Crystal record: Sb4Te3SeBr4 (P3m1)

Sb4Te3SeBr4 was built from SbTeBr (P3m1; itself a constructed crystal) by replacing 25% of the Te by Se in an ordered pattern.

Method
The geometry is from HSE06+D3 (VASP, 370 eV cutoff) under symmetry constraints. Values from r2SCAN+D3(BJ) (our DFT code) and the machine-learned potential MACE-MPA-0+D3(BJ) follow a separate relaxation.

Computing times, on virtual CPUs of a shared AMD EPYC server
Method | k-points | One run
HSE06+D3 (VASP) | 2×2×2 | not given
r2SCAN+D3(BJ) (our DFT code) | 4×4×4 | 70 s on 1 CPU
r2SCAN (VASP) | 4×4×4 | not given
SCAN+rVV10 (VASP) | 4×4×4 | not given
MACE-MPA-0+D3(BJ) | n/a | under 1 s on 1 CPU
One run is the wall time to compute the 12-atom cell from scratch, at fixed geometry with those k-points, plus any analysis of its bands, orbitals and charges, which differs between methods. Semilocal runs correct the energies, forces and stresses of HSE06+D3 (VASP) for a coarse k-mesh, and a single run's time leaves them out.

Spin-orbit coupling is left out of the properties listed below, though the crystal holds Sb and Te. The formation energy's elemental references include the Br2 molecule. HSE06+D3 (VASP): In tests on layered crystals, this functional mostly had a layer's own lattice within 1%, but put the layers 2 to 3% too far apart. The HSE06+D3 k-mesh is coarse, which can put its gap about 0.1 eV off.

Structure
{"space_group": "P3m1 (No. 156)", "abc_angstrom": [8.269, 8.269, 6.619], "angles": [90, 90, 120], "sites": [["Br", "3d", 0.1642, 0.3284, 0.724], ["Br", "1c", 0.6667, 0.3333, 0.7333], ["Sb", "3d", 0.3273, 0.1636, 0.0033], ["Sb", "1b", 0.3333, 0.6667, 0.009], ["Se", "1a", 0, 0, 0.2247], ["Te", "3d", 0.0013, 0.5006, 0.2629]]}

Properties
Property | HSE06+D3 | r2SCAN+D3(BJ) | MACE-MPA-0+D3(BJ)
Band gap (eV) | 1.30 | 0.98 | n/a
Formation energy (eV/atom) | n/a | −0.496 | −0.489
Volume per atom (Å³) | 32.66 | 32.49 | 33.13
Bulk modulus (GPa) | 18 | 23 | 21

In HSE06+D3 the conduction edge is mainly Sb p. rVV10 in our DFT code disagrees on the band gap, giving 0.59 eV. Local-orbital LDA in the program CP2K disagrees on the band gap, giving 0.61 eV.

Stability
At 0 K, rVV10 in our DFT code finds no imaginary vibration at the zone centre.